Relaxed surfaces of NdSrAlGeO6 (P42/m)

Miller indices refer to the conventional cell with roughly a = 5.3 Å, c = 7.6 Å. A slab's termination, or an adsorbate's site, needn't be the most stable one. Unless it was free, the lattice is the bulk crystal's, which may come from another functional.

A (102) slab (8 Al, 8 Ge, 8 Nd, 48 O and 8 Sr atoms), relaxed in r2SCAN with the first 24 atoms held:
80
Lattice="5.3444 0 0 0 13.0961 0 0 0 27.762" pbc="T T F"
O 4.143 5.582 12.233
O 1.195 12.126 12.236
O 1.402 5.423 12.346
O 3.953 11.961 12.352
Nd 0 1.103 13.086
O 2.672 1.107 13.092
Al 0 4.377 13.086
O 2.672 7.647 13.08
Nd 0 7.651 13.086
Ge 0 10.925 13.086
O 3.942 3.331 13.826
O 1.391 9.889 13.82
O 1.201 3.172 13.939
O 4.149 9.724 13.936
Ge 2.672 2.196 14.63
O 0 5.474 14.635
Sr 2.672 5.47 14.63
Al 2.672 8.744 14.63
O 0 12.014 14.624
Sr 2.672 12.018 14.63
O 4.143 1.22 15.321
O 1.195 7.764 15.324
O 1.402 1.061 15.434
O 3.953 7.599 15.44
O 2.789 5.198 7.297
O 2.574 11.778 7.265
Sr 2.737 7.345 8.017
Sr 2.612 0.944 8.219
O 5.325 0.833 8.613
Al 2.644 4.237 8.65
O 0.001 7.317 8.592
Ge 2.72 10.787 8.616
O 4.239 10.026 9.1
O 1.165 3.405 9.154
O 1.51 9.65 9.185
O 3.869 3.119 9.253
Al 0.019 8.646 9.828
Ge 5.334 2.151 9.899
O 2.68 5.505 9.981
Nd 5.339 5.542 10.002
O 2.645 12.033 9.971
Nd 5.342 12.089 10.096
O 1.421 1.156 10.754
O 3.928 7.728 10.778
O 4.167 0.965 10.937
O 1.182 7.546 10.942
Al 2.674 0.04 11.532
Sr 2.66 3.242 11.53
Ge 2.67 6.585 11.52
Sr 2.677 9.762 11.528
O 5.323 3.218 11.564
O 0.024 9.84 11.561
Al 0.019 0.008 16.118
Nd 0.021 3.362 16.078
Ge 5.33 6.555 16.145
Nd 5.328 9.875 16.087
O 2.606 3.269 16.24
O 2.751 9.834 16.278
O 1.359 5.538 16.941
O 4.16 5.309 16.961
O 1.21 11.873 16.956
O 4.013 12.064 16.973
Sr 2.695 1.096 17.646
O 0.073 1.093 17.699
Sr 2.632 7.642 17.721
O 5.273 7.669 17.685
Ge 2.689 10.953 17.841
Al 2.66 4.443 17.856
O 1.158 3.467 18.614
O 1.391 9.803 18.615
O 4.145 10.018 18.624
O 3.873 3.147 18.656
Ge 5.313 2.261 19.096
Al 0.016 8.817 19.084
Nd 0.12 12.13 19.138
O 2.876 5.662 19.176
O 2.519 12.196 19.165
Nd 5.161 5.688 19.279
O 0.048 1.095 20.33
O 5.33 7.64 20.295

A (112) slab (8 Al, 8 Ge, 8 Nd, 48 O and 8 Sr atoms), relaxed in r2SCAN with the first 32 atoms held:
80
Lattice="7.5581 0 0 0 10.6949 0 0 0 26.2206" pbc="T T F"
O 3.775 1.485 11.636
O 3.771 6.756 11.713
Ge 1.89 1.348 11.773
Al 5.669 1.348 11.773
Sr 0 4.021 11.773
Nd 3.779 4.021 11.773
O 0.008 6.634 11.834
Ge 1.89 6.695 11.773
Al 5.669 6.695 11.773
Nd 0 9.369 11.773
Sr 3.779 9.369 11.773
O 0.004 1.21 11.911
O 1.975 0.018 13.105
O 5.583 0.007 13.116
O 1.89 2.681 13.105
O 5.669 2.691 13.115
O 2.084 5.362 13.107
O 5.474 5.357 13.113
O 1.89 8.029 13.105
O 5.669 8.038 13.115
O 7.554 9.509 14.309
Nd 0 1.351 14.447
Sr 3.779 1.351 14.447
Al 1.89 4.024 14.447
Ge 5.669 4.024 14.447
O 7.55 4.085 14.387
Sr 0 6.698 14.447
Nd 3.779 6.698 14.447
Al 1.89 9.372 14.447
Ge 5.669 9.372 14.447
O 3.787 3.964 14.508
O 3.783 9.234 14.585
O 5.441 2.143 7.821
O 5.57 5.142 7.877
O 2.01 0.193 8.025
O 5.738 7.855 7.982
O 0.426 4.13 8.521
Ge 5.402 3.652 8.72
Sr 7.541 1.322 8.764
O 3.575 3.757 9.028
Nd 7.204 6.367 9.016
Sr 3.857 6.638 8.991
Nd 3.733 1.129 9.068
O 3.815 9.312 9.125
O 7.532 9.475 9.068
Ge 5.708 9.158 9.173
Al 1.828 9.537 9.181
Al 1.885 3.939 9.35
O 5.642 0.073 10.243
O 1.731 7.915 10.215
O 1.725 2.512 10.352
O 5.738 2.837 10.386
O 1.949 5.281 10.487
O 5.637 5.456 10.458
O 5.84 8.116 10.62
O 1.886 10.58 10.641
O 5.672 0.14 15.58
O 1.718 2.603 15.6
O 5.61 5.438 15.734
O 1.921 5.264 15.763
O 1.82 7.882 15.834
O 5.833 8.207 15.869
O 5.827 2.805 16.006
O 1.916 10.646 15.978
Al 5.673 6.781 16.871
Al 5.73 1.182 17.04
Ge 1.851 1.562 17.048
O 3.743 1.408 17.096
O 0.026 1.244 17.152
Sr 3.701 4.082 17.23
Nd 0.354 4.352 17.205
O 3.983 6.963 17.192
Nd 3.825 9.591 17.153
Ge 2.156 7.067 17.501
Sr 0.017 9.398 17.456
O 7.132 6.589 17.7
O 1.82 2.865 18.238
O 5.548 10.527 18.195
O 1.989 5.577 18.343
O 2.118 8.577 18.4

A (102) slab (8 Al, 8 Ge, 8 Nd, 48 O and 8 Sr atoms), relaxed in r2SCAN with the first 30 atoms held:
80
Lattice="5.3444 0 0 0 13.0961 0 0 0 27.9848" pbc="T T F"
O 4.143 5.582 12.342
O 1.195 12.126 12.346
O 1.402 5.423 12.455
O 3.953 11.961 12.462
Nd 0 1.103 13.196
O 2.672 1.107 13.201
Al 0 4.377 13.196
O 2.672 7.647 13.19
Nd 0 7.651 13.196
Ge 0 10.925 13.196
O 3.942 3.331 13.936
O 1.391 9.889 13.929
O 1.201 3.172 14.049
O 4.149 9.724 14.046
Ge 2.672 2.196 14.74
O 0 5.474 14.745
Sr 2.672 5.47 14.74
Al 2.672 8.744 14.74
O 0 12.014 14.734
Sr 2.672 12.018 14.74
O 4.143 1.22 15.43
O 1.195 7.764 15.434
O 1.402 1.061 15.543
O 3.953 7.599 15.55
Al 0 0.015 16.284
Nd 0 3.289 16.284
O 2.672 3.285 16.278
Ge 0 6.563 16.284
Nd 0 9.837 16.284
O 2.672 9.841 16.289
O 2.792 5.198 7.407
O 2.571 11.779 7.375
Sr 2.738 7.345 8.125
Sr 2.612 0.944 8.329
O 5.325 0.833 8.724
O 5.344 7.318 8.704
Ge 2.72 10.787 8.724
Al 2.643 4.236 8.758
O 4.24 10.027 9.207
O 1.163 3.406 9.26
O 1.511 9.65 9.294
O 3.867 3.118 9.363
Al 0.019 8.648 9.939
Ge 5.334 2.152 10.01
O 2.68 5.506 10.09
Nd 5.339 5.541 10.111
O 2.645 12.034 10.08
Nd 5.343 12.087 10.205
O 1.42 1.156 10.867
O 3.93 7.729 10.893
O 4.166 0.966 11.049
O 1.183 7.547 11.054
Al 2.674 0.038 11.64
Sr 2.661 3.243 11.643
Ge 2.67 6.584 11.629
Sr 2.676 9.764 11.642
O 5.324 3.221 11.668
O 0.024 9.844 11.664
O 4.178 5.317 17.119
O 1.369 5.535 17.092
O 1.19 11.882 17.115
O 3.996 12.056 17.11
Sr 2.683 1.093 17.75
O 0.056 1.077 17.844
Sr 2.644 7.632 17.81
O 5.286 7.662 17.821
Ge 2.673 10.951 17.935
Al 2.673 4.459 17.962
O 1.186 3.415 18.708
O 1.378 9.79 18.714
O 4.129 9.98 18.695
O 3.895 3.139 18.756
Ge 5.318 2.249 19.244
Al 0.011 8.803 19.215
O 2.879 5.647 19.316
Nd 0.113 12.116 19.279
O 2.516 12.169 19.297
Nd 5.168 5.686 19.407
O 5.313 7.641 20.435
O 0.05 1.085 20.477

A (103) slab (10 Al, 10 Ge, 10 Nd, 60 O and 10 Sr atoms), relaxed in r2SCAN with the first 40 atoms held:
100
Lattice="5.3444 0 0 0 17.7291 0 0 0 28.0606" pbc="T T F"
Al 0 7.261 11.775
Al 2.672 16.125 11.775
O 0 1.617 12.339
Sr 2.672 1.62 12.345
O 3.942 6.102 12.322
Nd 0 10.485 12.345
O 2.672 10.482 12.339
O 1.195 15.039 12.288
O 1.201 5.925 12.405
O 3.953 14.857 12.374
Ge 2.672 4.844 12.916
Ge 0 13.709 12.916
O 4.143 3.763 13.426
O 1.402 3.586 13.509
O 0 8.071 13.492
Sr 2.672 8.068 13.486
O 4.149 12.378 13.544
O 1.391 12.56 13.458
Nd 0 16.933 13.486
O 2.672 16.936 13.492
Al 0 2.428 14.056
Al 2.672 11.292 14.056
O 3.942 1.269 14.603
O 2.672 5.649 14.62
Nd 0 5.652 14.626
O 1.195 10.206 14.569
O 0 14.513 14.62
Sr 2.672 14.516 14.626
O 1.201 1.092 14.686
O 3.953 10.024 14.655
Ge 2.672 0.011 15.197
Ge 0 8.876 15.197
O 1.391 7.727 15.739
O 4.143 16.659 15.707
O 0 3.238 15.773
Sr 2.672 3.235 15.767
O 4.149 7.545 15.825
Nd 0 12.1 15.767
O 2.672 12.102 15.773
O 1.402 16.482 15.79
O 2.608 15.517 7.345
Ge 2.679 14.303 8.506
O 2.855 4.354 8.588
Sr 2.64 17.595 8.683
O 4.149 13.441 8.936
O 2.63 8.697 8.973
O 1.317 13.307 8.981
O 5.327 17.459 9.018
Nd 0.057 8.771 9.21
Al 5.34 12.188 9.608
Al 2.66 3.09 9.659
Sr 2.716 6.316 9.841
O 4.059 10.873 9.93
O 1.163 2.189 9.992
O 0.021 6.574 10.025
O 1.204 10.8 10.028
O 2.676 15.367 10.037
O 3.884 1.88 10.054
Nd 5.342 15.415 10.152
Ge 5.342 0.797 10.523
Ge 2.685 9.677 10.524
O 2.678 4.025 11.241
O 4.123 8.635 11.21
Sr 2.677 12.822 11.232
O 1.418 17.403 11.185
Nd -0.001 4.045 11.289
O 1.331 8.531 11.263
O 5.339 12.862 11.269
O 4.163 17.202 11.344
Al 5.342 15.332 16.288
Al 2.668 6.446 16.375
O 1.228 5.294 16.8
O 0.026 9.762 16.83
O 2.687 0.809 16.869
Nd 5.327 0.989 16.853
O 3.955 5.155 16.883
O 4.018 14.096 16.864
Sr 2.695 9.586 16.955
O 1.215 13.994 16.987
Ge 5.335 4.08 17.603
Ge 2.672 12.888 17.591
Sr 2.636 16.105 17.998
O 5.291 16.086 18.032
O 4.047 2.748 18.124
O 1.42 2.879 18.075
O 2.663 7.215 18.071
Nd 5.343 7.259 18.061
O 4.121 11.749 18.098
O 1.373 11.674 18.218
Al 0.035 10.533 18.447
Al 2.665 1.564 18.499
O 1.275 0.436 19.089
Sr 2.669 4.935 19.072
O 0.002 5.119 19.128
O 2.803 13.875 19.13
Nd 5.247 13.882 19.092
O 3.852 0.323 19.253
O 5.308 9.121 19.371
Ge 5.297 17.121 19.571
O 0.04 15.762 20.599

A (211) slab (10 Al, 10 Ge, 10 Nd, 60 O and 10 Sr atoms), relaxed in r2SCAN with the first 38 atoms held:
100
Lattice="9.2638 0 0 -3.0973 10.2366 0 0 0 28.0509" pbc="T T F"
O -0.69 2.585 12.141
O -2.281 7.693 12.241
O 3.783 2.39 12.254
O -1.54 5.113 12.318
Sr 3.087 5.116 12.316
O 2.281 7.602 12.283
O -3.088 10.231 12.318
Nd 1.538 10.234 12.316
Ge 0 4.185 12.886
Ge -1.549 9.304 12.886
O 2.281 0.678 13.531
O 6.983 0.768 13.489
O 1.54 3.258 13.454
Sr 6.177 3.255 13.456
O 5.481 5.981 13.518
O -0.009 8.376 13.454
Nd 4.628 8.373 13.456
O 0.69 5.786 13.631
Al 3.09 2.324 14.025
Al 1.542 7.442 14.025
O 2.394 9.098 14.42
O 3.899 3.97 14.52
O -2.397 8.903 14.533
Sr 0.004 1.393 14.595
O 4.641 1.39 14.597
O -0.803 3.879 14.562
Nd -1.545 6.511 14.595
O 3.092 6.508 14.597
Ge 6.181 0.462 15.165
Ge 4.632 5.581 15.165
Nd 1.545 4.65 15.735
O 6.171 4.653 15.733
Sr -0.004 9.768 15.735
O 4.623 9.771 15.733
O 2.397 2.258 15.797
O 5.365 7.191 15.81
O 0.803 7.282 15.768
O 6.87 2.063 15.91
O 6.547 6.352 7.462
Ge -1.413 6.673 8.513
O -0.943 8.407 8.792
O -0.074 5.601 8.873
Sr 6.219 0.419 8.971
O 5.689 3.16 8.974
Nd 4.778 5.651 9.041
O 4.029 8.181 8.989
O 0.736 3.128 9.181
Al 1.487 4.681 9.59
Al 0.084 9.603 9.647
O 3.705 1.056 9.669
O 2.456 6.199 9.824
O 8.347 1.089 10.011
Nd 7.87 3.526 9.988
O 3.163 3.768 9.977
O 6.902 6.258 10.026
O 1.573 8.843 10.082
Sr 6.065 8.92 10.093
Ge 4.67 2.832 10.484
Ge 3.097 7.848 10.521
Nd 1.557 1.96 11.039
O 6.03 1.735 11.174
O 5.397 4.426 11.226
O 4.635 6.936 11.205
O -0.793 9.706 11.182
O 0.832 4.565 11.283
Sr 0.033 6.938 11.277
O 3.769 9.47 11.379
Al 7.718 0.893 11.737
Al 6.198 6.039 11.784
Al 7.723 3.727 16.303
Al 6.168 8.817 16.29
Nd 4.618 2.848 16.708
O -0.75 5.353 16.708
O 0.907 0.252 16.762
O -0.028 2.742 16.85
O 3.765 5.103 16.762
O -1.457 7.98 16.828
O 5.453 0.151 16.873
Sr 3.098 7.803 17.206
Ge -0.024 6.896 17.511
Ge 1.529 1.933 17.562
Nd 7.89 0.887 17.856
O 1.47 5.966 17.961
O 3.116 1.066 18.06
O 6.99 3.402 18.056
O 5.572 8.832 18.077
O 2.072 3.572 18.162
Sr 6.017 6.144 18.206
Al 4.572 0.183 18.399
O 0.804 8.805 18.402
Al 3.113 5.033 18.499
Nd -1.541 9.291 18.868
O 4.548 3.791 19
O 0.591 1.354 19.06
O 3.866 6.45 19.095
O -0.978 6.794 19.064
O 5.754 1.216 19.273
Sr -0.184 4.254 19.316
Ge 6.009 3.015 19.563
O 7.104 3.508 20.741

A (100) slab (4 Al, 4 Ge, 4 Nd, 24 O and 4 Sr atoms), relaxed in r2SCAN with the first 16 atoms held:
40
Lattice="5.3444 0 0 0 7.5668 0 0 0 26.0189" pbc="T T F"
Ge 0 0 11.633
O 0 1.885 11.633
Sr 2.672 1.892 11.633
Al 0 3.783 11.633
O 0 5.682 11.633
Sr 2.672 5.675 11.633
O 1.391 0 12.903
O 3.942 3.783 12.915
O 4.149 0 13.104
O 1.201 3.783 13.11
Al 2.672 0 14.306
Nd 0 1.892 14.306
O 2.672 1.899 14.306
Ge 2.672 3.783 14.306
Nd 0 5.675 14.306
O 2.672 5.668 14.306
O 4.377 0 7.907
O 1.003 3.783 7.854
O 2.655 1.897 8.78
O 2.655 5.669 8.78
Nd 5.334 1.857 8.915
Nd 5.334 5.71 8.915
Al 2.903 0 8.973
Ge 2.43 3.783 8.96
O 1.233 0 9.918
O 4.098 3.783 9.852
O 3.935 0 10.441
O 1.405 3.783 10.432
O 1.151 0 15.322
O 4.198 3.783 15.316
O 3.897 0 15.837
O 1.452 3.783 15.76
O 0.013 1.897 16.789
O 0.013 5.67 16.789
Ge 0.175 0 16.855
Al 5.111 3.783 16.867
Sr 2.667 1.915 17.221
Sr 2.667 5.652 17.221
O 3.842 3.783 18.048
O 1.368 0 18.119

A (111) slab (8 Al, 8 Ge, 8 Nd, 48 O and 8 Sr atoms), relaxed in r2SCAN with the first 34 atoms held:
80
Lattice="7.5581 0 0 3.7791 8.458 0 0 0 29.0435" pbc="T T F"
O 2.084 1.698 11.982
O 5.474 1.694 11.99
Ge 5.669 5.925 11.986
Al 9.448 5.925 11.986
O 3.783 5.838 12.16
Nd 3.779 3.389 12.831
Sr 7.558 3.389 12.831
O 5.669 7.611 12.828
O 9.448 7.624 12.834
O 7.55 0.89 13.6
Al 1.89 0.852 13.677
Ge 5.669 0.852 13.677
O 5.754 5.084 13.669
O 9.362 5.077 13.684
O 3.787 0.814 13.753
O 5.669 2.538 14.519
O 1.89 2.55 14.525
Nd 3.779 6.773 14.522
Sr 7.558 6.773 14.522
O 3.775 4.324 15.193
O 1.695 0.006 15.371
O 5.863 0.01 15.363
Al 5.669 4.237 15.367
Ge 9.448 4.237 15.367
O 7.562 4.15 15.541
Sr 3.779 1.7 16.212
Nd 7.558 1.7 16.212
O 5.669 5.935 16.215
O 9.448 5.923 16.209
O 7.55 7.66 16.981
O 1.975 3.396 17.05
O 5.583 3.389 17.065
Ge 5.669 7.621 17.057
Al 9.448 7.621 17.057
O 9.563 6.086 7.745
O 4.492 7.972 7.66
Nd 7.675 1.703 8.002
O 1.659 3.335 8.643
O 6.011 3.501 8.605
O 7.444 7.38 8.724
Ge 9.241 7.468 8.681
Al 5.736 7.749 8.808
O 5.828 0.697 9.034
Sr 3.762 4.87 8.99
Nd 7.613 4.962 9.495
O 1.907 0.842 9.598
O 5.391 6.622 10.141
Al 5.666 2.67 10.249
Ge 1.963 2.548 10.295
O 3.828 2.596 10.255
O 9.555 6.85 10.338
O 7.532 2.381 10.373
O 9.395 4.242 11.101
O 5.749 4.246 11.176
Sr 11.32 8.445 11.243
Nd 3.796 0.073 11.296
O 7.531 6.083 11.737
O 3.789 7.474 17.094
O 1.753 0.864 17.744
O 5.777 0.866 17.828
Sr 3.749 4.992 17.893
Nd 7.569 5.044 17.881
O 7.604 2.671 18.597
O 3.752 2.406 18.734
O 9.212 6.74 18.71
Al 1.908 2.381 18.814
Ge 5.621 2.526 18.757
O 5.937 6.888 18.843
O 5.743 4.262 19.421
Sr 7.523 0.099 19.652
Nd 3.844 0.213 19.949
O 9.181 4.414 19.872
Al 5.558 5.802 20.245
O 1.855 1.448 20.381
O 5.747 1.698 20.367
O 3.834 6.07 20.369
Ge 9.605 6.064 20.354
Sr 7.408 3.414 21.221
O 6.857 5.799 21.32
O 9.223 7.458 21.27
